Relaxed crystal structures

Ce2N2Se (P-3m1), relaxed in r2SCAN:
{"group": "P-3m1", "cell": {"a": 3.929, "c": 6.984}, "sites": [["Ce", "2d", "1/3", "2/3", 0.2972], ["N", "2d", "1/3", "2/3", 0.6239], ["Se", "1a", 0, 0, 0]]}

CeHgN2 (R-3m), relaxed in r2SCAN:
{"group": "R-3m", "cell": {"a": 3.712, "c": 18.441}, "sites": [["Hg", "3a", 0, 0, 0], ["Ce", "3b", 0, 0, 0.5], ["N", "6c", 0, 0, 0.1099]]}

Ce2N2Te (P-3m1), relaxed in r2SCAN:
{"group": "P-3m1", "cell": {"a": 3.977, "c": 7.444}, "sites": [["Ce", "2d", "1/3", "2/3", 0.3126], ["N", "2d", "1/3", "2/3", 0.6169], ["Te", "1a", 0, 0, 0]]}

Ce2IrN3 (Immm), relaxed in r2SCAN:
{"group": "Immm", "cell": {"a": 3.518, "b": 3.855, "c": 12.503}, "sites": [["Ce", "4i", 0, 0, 0.3521], ["Ir", "2a", 0, 0, 0], ["N", "4i", 0, 0, 0.1689], ["N", "2d", 0.5, 0, 0.5]]}

CeTaN3 (P4mm), relaxed in r2SCAN:
{"group": "P4mm", "cell": {"a": 3.818, "c": 4.853}, "sites": [["Ce", "1a", 0, 0, 0], ["Ta", "1b", 0.5, 0.5, 0.5821], ["N", "1b", 0.5, 0.5, 0.1947], ["N", "2c", 0.5, 0, 0.725]]}

CeCdN2 (R-3m), relaxed in r2SCAN:
{"group": "R-3m", "cell": {"a": 3.7, "c": 18.478}, "sites": [["Cd", "3a", 0, 0, 0], ["Ce", "3b", 0, 0, 0.5], ["N", "6c", 0, 0, 0.1096]]}

CeZrN2Se (P3m1), relaxed in r2SCAN:
{"group": "P3m1", "cell": {"a": 3.798, "c": 6.8}, "sites": [["Ce", "1b", "1/3", "2/3", 0.312], ["Zr", "1c", "2/3", "1/3", 0.7085], ["N", "1b", "1/3", "2/3", 0.6507], ["N", "1c", "2/3", "1/3", 0.3977], ["Se", "1a", 0, 0, 0.0014]]}

CeYbN2 (R-3m), relaxed in r2SCAN:
{"group": "R-3m", "cell": {"a": 3.511, "c": 17.005}, "sites": [["Yb", "3a", 0, 0, 0], ["Ce", "3b", 0, 0, 0.5], ["N", "6c", 0, 0, 0.2498]]}
